Relaxed surfaces of AgYZrF8 (C2/c)

Miller indices refer to the conventional cell with roughly a = 6.8 Å, b = 10.2 Å, c = 8.2 Å, beta = 99.7°. A slab's termination, or an adsorbate's site, needn't be the most stable one. Unless it was free, the lattice is the bulk crystal's, which may come from another functional.

A (100) slab (8 Ag, 64 F, 8 Y and 8 Zr atoms), relaxed in r2SCAN:
88
Lattice="8.3591 0 0 0 9.9633 0 0 0 28.0657" pbc="T T F"
F 2.11 1.912 7.352
F 6.314 2.294 7.36
F 2.134 7.67 7.36
F 6.289 8.051 7.352
Ag 6.294 0.172 7.492
Ag 2.114 9.792 7.492
F 5.641 4.899 8.106
F 1.461 5.064 8.106
F 4.301 2.742 8.934
F 0.121 7.221 8.934
F 8.292 2.697 8.956
F 4.112 7.267 8.956
Y 2.144 3.151 9.085
Y 6.323 6.812 9.085
Zr 6.322 3.241 9.153
Zr 2.142 6.723 9.153
F 7.384 4.909 9.827
F 3.204 5.055 9.827
F 6.273 1.431 10.13
F 2.093 8.532 10.13
F 2.181 1.392 10.426
F 6.36 8.572 10.426
F 1.374 3.577 11.134
F 5.561 3.613 11.056
F 1.382 6.35 11.056
F 5.554 6.386 11.134
F 0.436 0.16 11.745
F 4.616 9.804 11.745
Y 5.627 1.724 12.338
F 7.77 2.436 12.28
F 3.591 7.527 12.28
Y 1.447 8.239 12.338
Zr 1.447 1.853 12.366
F 3.48 2.463 12.415
F 7.659 7.5 12.415
Zr 5.626 8.111 12.366
Ag 3.504 4.991 12.489
Ag 7.683 4.972 12.489
F 2.502 0.164 13.06
F 6.681 9.799 13.06
F 1.49 3.605 13.598
F 5.67 6.358 13.598
F 5.756 3.55 13.745
F 1.576 6.413 13.745
F 0.728 1.431 14.321
F 4.907 8.532 14.321
F 4.993 1.377 14.468
F 0.814 8.587 14.468
F 3.982 4.818 15.005
F 8.161 5.146 15.005
Ag 7.159 0.01 15.577
Ag 2.98 9.954 15.577
F 3.004 2.519 15.651
Zr 5.037 3.129 15.699
Y 0.857 3.257 15.727
Y 5.036 6.706 15.727
Zr 0.857 6.834 15.699
F 7.183 7.445 15.651
F 7.072 2.545 15.786
F 2.893 7.418 15.786
F 6.047 4.822 16.321
F 1.868 5.141 16.321
F 5.109 1.405 16.932
F 0.93 8.559 16.932
F 0.922 1.369 17.01
F 5.102 8.595 17.01
F 4.303 3.59 17.64
F 0.123 6.374 17.64
F 0.211 3.551 17.935
F 4.39 6.413 17.935
F 7.459 0.073 18.239
F 3.279 9.89 18.239
Zr 0.162 1.741 18.913
Zr 4.341 8.222 18.913
Y 4.34 1.83 18.98
Y 0.16 8.133 18.98
F 2.183 2.239 19.131
F 6.551 2.285 19.11
F 2.371 7.678 19.11
F 6.362 7.724 19.131
F 0.843 0.082 19.96
F 5.022 9.881 19.96
Ag 0.19 4.81 20.573
Ag 4.369 5.153 20.573
F 0.17 2.688 20.706
F 4.374 3.07 20.714
F 0.194 6.894 20.714
F 4.349 7.275 20.706

A (001) slab (8 Ag, 64 F, 8 Y and 8 Zr atoms), relaxed in r2SCAN:
88
Lattice="6.0269 0 0 -1.6099 11.2153 0 0 0 31.8407" pbc="T T F"
F 3.868 6.422 7.747
F 0.278 3.879 7.782
Ag 2.053 5.237 7.759
F 1.172 8.718 7.899
F 4.007 2.832 8.514
F 2.243 11.168 8.906
F 0.52 1.671 9.233
F 3.745 9.104 9.324
Zr -0.382 3.547 9.649
F 0.208 5.615 9.571
Zr 1.723 9.292 9.641
Y 4.486 6.991 9.676
Y 2.663 1.608 9.793
F 1.723 3.62 10.019
F 4.012 4.818 10.137
F 2.324 7.277 10.117
F 0.086 8.264 10.282
F 0.302 10.75 10.27
F 4.601 2.041 10.804
F -0.054 4.063 11.725
F 2.324 9.724 11.666
Ag 5.938 0.026 11.932
F 1.887 1.586 11.893
Ag 2.032 5.507 11.88
F 4.223 7.016 11.933
F 3.481 3.378 12.73
F -0.232 8.927 12.717
F 3.833 0.625 13.422
F 0.065 6.2 13.52
F 2.445 7.669 13.629
F 0.188 2.036 13.709
Y 5.301 4.077 13.848
Y 1.543 9.696 13.838
Zr 2.321 2.061 13.89
Zr 4.576 7.66 13.873
F 1.545 4.02 14.118
F 3.812 9.638 14.066
F 1.606 0.083 14.18
F 3.81 5.707 14.241
F 3.987 2.603 15.017
F 0.21 8.224 15.019
Ag 1.775 6.233 15.849
F 1.643 2.065 15.882
F 3.848 7.705 15.878
Ag 5.594 0.648 15.991
F -0.302 4.817 15.959
F 1.911 10.391 15.962
F 3.381 4.278 16.824
F -0.478 9.873 16.822
F 3.558 1.174 17.6
F -0.204 2.861 17.723
F -0.265 6.799 17.66
F 1.947 8.458 17.775
Y 2.067 2.804 17.993
Zr 5.048 4.82 17.951
Y 4.215 8.4 18.003
Zr 1.182 10.437 17.967
F 1.153 4.845 18.131
F 3.313 10.428 18.212
F 1.277 0.681 18.321
F 3.535 6.256 18.419
F 3.888 3.503 19.111
F -0.036 9.169 19.124
F -0.546 5.295 19.947
Ag 1.43 6.855 19.908
F 1.536 11.08 19.908
Ag 5.336 1.374 19.961
F 1.396 2.818 20.116
F 3.435 8.372 20.174
F 2.767 4.84 21.037
F -0.571 7.347 21.571
F -0.354 9.833 21.559
F 3.356 2.063 21.703
F 3.434 10.82 21.723
F -0.382 3.261 21.822
Y 4.706 5.273 22.048
Zr 1.723 3.334 22.192
Zr 4.036 8.805 22.2
Y 1.272 11.105 22.165
F 1.133 1.266 22.27
F 2.013 8.993 22.516
F 0.821 5.211 22.608
F 3.515 6.928 22.935
F 3.361 4.049 23.327
F 4.587 9.379 23.942
F 3.5 0.459 24.094
Ag 5.315 1.644 24.082
F 1.063 3.003 24.059

A (110) slab (8 Ag, 64 F, 8 Y and 8 Zr atoms), relaxed in r2SCAN:
88
Lattice="8.3591 0 0 1.2505 11.9888 0 0 0 26.383" pbc="T T F"
F 1.71 3.598 7.588
F 3.131 9.607 7.636
F 6.586 3.284 7.667
F 6.684 9.339 7.66
Ag 4.856 11.052 7.808
Ag 8.289 4.986 7.875
F 4.277 2.256 8.823
F 8.882 8.309 8.864
F 8.286 2.098 9.222
F 4.898 8.064 9.194
F 6.181 0.506 9.347
F 7.092 6.504 9.346
Y 2.149 2.662 9.402
Y 2.715 8.645 9.443
F 2.32 0.381 9.53
Zr 6.281 2.553 9.468
F 2.55 6.398 9.488
Zr 6.915 8.585 9.453
F 5.443 4.443 9.712
F 5.891 10.395 9.874
F 1.76 10.646 9.942
F 0.979 4.529 10.083
F 3.204 3.97 10.903
F 7.97 9.673 10.868
F 7.22 3.522 11.086
F 3.729 9.818 11.108
F 5.333 1.849 11.268
F 6.319 7.823 11.341
F 1.546 1.786 11.38
Y 6.247 5.581 11.418
Zr 2.084 5.682 11.42
F 1.864 7.782 11.386
Y 6.907 11.627 11.427
Zr 2.72 11.662 11.428
F 7.799 0.302 11.63
F 4.105 6.273 11.614
F 3.473 0.053 11.917
F 8.4 6.079 11.883
F 1.558 4.17 12.817
F 1.906 10.245 12.791
F 5.424 4.179 12.961
F 6.33 10.1 12.954
Ag 8.287 8.299 13.139
Ag 3.495 2.31 13.157
Ag 7.806 2.267 13.244
Ag 4.239 8.256 13.226
F 1.404 0.466 13.429
F 2.31 6.386 13.422
F 5.828 0.32 13.592
F 6.176 6.395 13.566
F 7.693 4.487 14.5
F 4.261 10.513 14.466
F 3.628 4.293 14.769
F 8.294 10.264 14.753
F 1.415 2.742 15.042
F 5.87 2.784 14.997
Zr 5.649 4.884 14.963
Y 1.487 4.985 14.965
F 6.188 8.78 15.003
Y 2.077 10.928 14.956
Zr 6.264 10.893 14.955
F 2.401 8.717 15.115
F 4.005 0.747 15.275
F 8.873 7.044 15.297
F 8.123 0.893 15.515
F 4.53 6.595 15.48
F 6.755 6.037 16.3
F 7.224 11.908 16.44
F 1.843 0.171 16.509
F 2.291 6.123 16.671
Y 5.019 1.921 16.939
Zr 0.819 1.98 16.93
F 5.183 4.167 16.895
Zr 1.453 8.013 16.915
F 5.414 10.184 16.853
F 0.642 4.062 17.037
Y 5.585 7.903 16.981
F 1.553 10.06 17.036
F 2.836 2.502 17.189
F 7.807 8.468 17.161
F 7.211 2.257 17.519
F 3.457 8.31 17.56
Ag 7.804 5.579 18.508
Ag 4.128 11.503 18.575
F 4.603 0.958 18.747
F 1.05 1.227 18.723
F 1.148 7.282 18.716
F 6.024 6.968 18.795

A (011) slab (8 Ag, 64 F, 8 Y and 8 Zr atoms), relaxed in r2SCAN:
88
Lattice="6.7842 0 0 -1.5407 12.9139 0 0 0 28.1037" pbc="T T F"
F 3.45 3.572 7.205
Ag 2.4 1.739 7.536
F -0.333 9.57 7.809
F -0.319 12.873 7.784
F 6.07 4.165 8.212
F 1.639 11.313 8.351
F 4.38 11.39 8.393
F 4.789 6.679 8.512
F 1.601 5.384 8.706
Y 3.882 4.851 8.853
Zr -0.385 11.199 8.891
Ag -0.168 7.79 9.446
F 2.4 3.294 9.683
F 0.1 2.046 9.83
Zr 0.471 4.063 9.836
Y 3.014 10.397 9.873
F 2.662 8.191 10.008
F 5.184 9.929 10.132
F 0.818 10.297 10.384
F 5.197 4.064 10.49
F -0.818 12.397 10.551
F 0.195 5.79 10.897
F 3.138 5.767 10.891
F 2.683 12.273 10.921
F 2.596 1.291 11.534
F 5.023 7.564 11.496
F 0.928 3.41 11.767
F 0.958 8.075 11.945
F 3.445 9.519 11.935
Y 0.399 1.211 11.964
Zr 2.977 7.504 12.038
F 5.006 1.716 12.073
Ag 3.473 3.834 12.525
Ag -0.777 10.432 12.538
Zr 3.787 0.158 12.825
F 4.319 12.49 12.864
Y -0.399 6.52 13.001
F 1.812 11.02 13.015
F 1.78 6.053 13.052
F 5.93 4.311 13.314
F 0.165 12.833 13.3
F 4.177 6.387 13.404
F 3.336 1.84 14.03
F 2.607 8.333 13.993
F 0.056 2.003 14.074
F -0.755 8.425 14.111
F 4.459 10.371 14.699
F 1.686 3.924 14.803
F 2.706 12.446 14.789
F 0.04 5.737 15.089
Y 2.251 10.238 15.103
F 0.071 10.705 15.051
F 4.317 4.267 15.239
Zr -0.394 3.686 15.279
Ag 6.703 0.01 15.578
Ag 2.628 6.326 15.565
F 5.17 2.128 16.03
Y 2.993 2.633 16.14
Zr 5.659 9.254 16.066
F 5.19 7.238 16.168
F 0.893 8.682 16.158
F 2.464 0.434 16.337
F 0.796 2.553 16.57
F 3.613 9.193 16.608
F 5.953 4.485 17.182
F -1.286 10.99 17.213
F 1.657 10.967 17.207
F 2.67 4.36 17.553
F 3.438 12.693 17.613
F 1.033 6.461 17.72
F 3.452 6.828 17.971
F -0.81 8.567 18.096
Y 5.622 6.36 18.23
F 3.293 1.797 18.274
Zr 1.38 12.694 18.268
F 0.992 0.549 18.421
Ag 2.019 8.967 18.658
Zr 2.236 5.559 19.213
Y 4.753 11.906 19.251
F 0.25 11.374 19.398
F 3.847 10.079 19.591
F 4.256 5.367 19.71
F 0.212 5.445 19.753
F 2.565 12.592 19.892
F 2.17 3.884 20.32
F 2.185 7.187 20.295
Ag 0.992 2.105 20.567
F 6.727 0.271 20.898
